Relaxed surfaces of Tl2TiO5 (Pnma)

Miller indices refer to the conventional cell with roughly a = 7.5 Å, b = 3.6 Å, c = 15.3 Å. A slab's termination, or an adsorbate's site, needn't be the most stable one. Unless it was free, the lattice is the bulk crystal's, which may come from another functional.

A (101) slab (60 O, 12 Ti and 24 Tl atoms), relaxed in r2SCAN with the first 44 atoms held:
96
Lattice="3.6049 0 0 0 17.0743 0 0 0 34.4903" pbc="T T F"
O 0.901 15.871 13.12
Tl 0.901 2.277 13.443
O 2.704 3.737 13.528
Ti 2.704 5.538 13.725
O 0.901 6.053 13.739
O 2.704 0.832 13.762
O 0.901 13.01 14.039
O 2.704 7.788 14.062
Ti 0.901 8.304 14.076
O 0.901 10.105 14.273
Tl 2.704 11.565 14.358
O 2.704 15.045 14.681
Ti 0.901 14.736 15.093
O 0.901 2.223 15.668
O 2.704 5.291 15.733
Tl 2.704 0.798 16.019
O 0.901 8.11 16.131
O 0.901 16.467 16.218
O 2.704 11.154 16.483
O 0.901 13.772 16.626
Tl 0.901 4.143 16.667
Tl 2.704 7.08 17.108
Tl 0.901 9.994 17.382
Tl 2.704 12.931 17.823
O 2.704 3.303 17.864
O 0.901 5.921 18.007
O 2.704 0.607 18.272
O 2.704 8.965 18.359
Tl 0.901 16.276 18.472
O 0.901 11.783 18.758
O 2.704 14.852 18.822
Ti 2.704 2.338 19.397
O 0.901 2.029 19.81
Tl 0.901 5.51 20.132
O 2.704 6.97 20.217
Ti 2.704 8.771 20.415
O 0.901 9.286 20.428
O 2.704 4.064 20.451
O 0.901 16.243 20.728
O 2.704 11.021 20.751
Ti 0.901 11.536 20.765
O 0.901 13.337 20.962
Tl 2.704 14.797 21.047
O 2.704 1.204 21.37
O 2.704 4.952 7.024
O 0.901 7.13 7.34
O 0.901 9.872 7.37
Ti 0.901 5.354 7.478
Tl 2.704 8.657 7.631
O 2.704 11.79 8.053
Ti 0.901 11.556 8.531
O 0.901 16.05 8.873
O 2.704 2.094 9.107
O 0.901 5.016 9.298
Tl 2.704 14.883 9.412
O 0.901 13.344 9.482
Tl 0.901 0.945 9.828
O 2.704 7.959 9.774
O 0.901 10.605 10.048
Tl 2.704 3.784 10.454
Tl 0.901 6.804 10.691
O 2.704 17.068 11.12
Tl 2.704 9.699 11.174
O 0.901 2.71 11.34
O 2.704 5.686 11.605
O 2.704 14.415 11.629
Tl 0.901 13.057 11.773
O 0.901 8.544 12.079
O 2.704 11.619 12.145
Ti 2.704 16.193 12.698
Ti 0.901 0.882 21.792
O 0.901 5.455 22.345
O 2.704 8.53 22.411
Tl 2.704 4.018 22.717
O 0.901 2.659 22.861
O 0.901 11.388 22.886
O 2.704 14.365 23.151
Tl 0.901 7.375 23.316
O 0.901 0.007 23.371
Tl 2.704 10.27 23.8
Tl 0.901 13.29 24.036
O 2.704 6.469 24.442
O 0.901 9.115 24.716
Tl 2.704 16.129 24.663
O 2.704 3.731 25.009
Tl 0.901 2.192 25.078
O 2.704 12.059 25.192
O 0.901 14.98 25.383
O 2.704 1.025 25.618
Ti 2.704 5.519 25.959
O 0.901 5.284 26.437
Tl 0.901 8.417 26.859
Ti 2.704 11.72 27.013
O 2.704 7.202 27.12
O 2.704 9.945 27.151
O 0.901 12.123 27.466
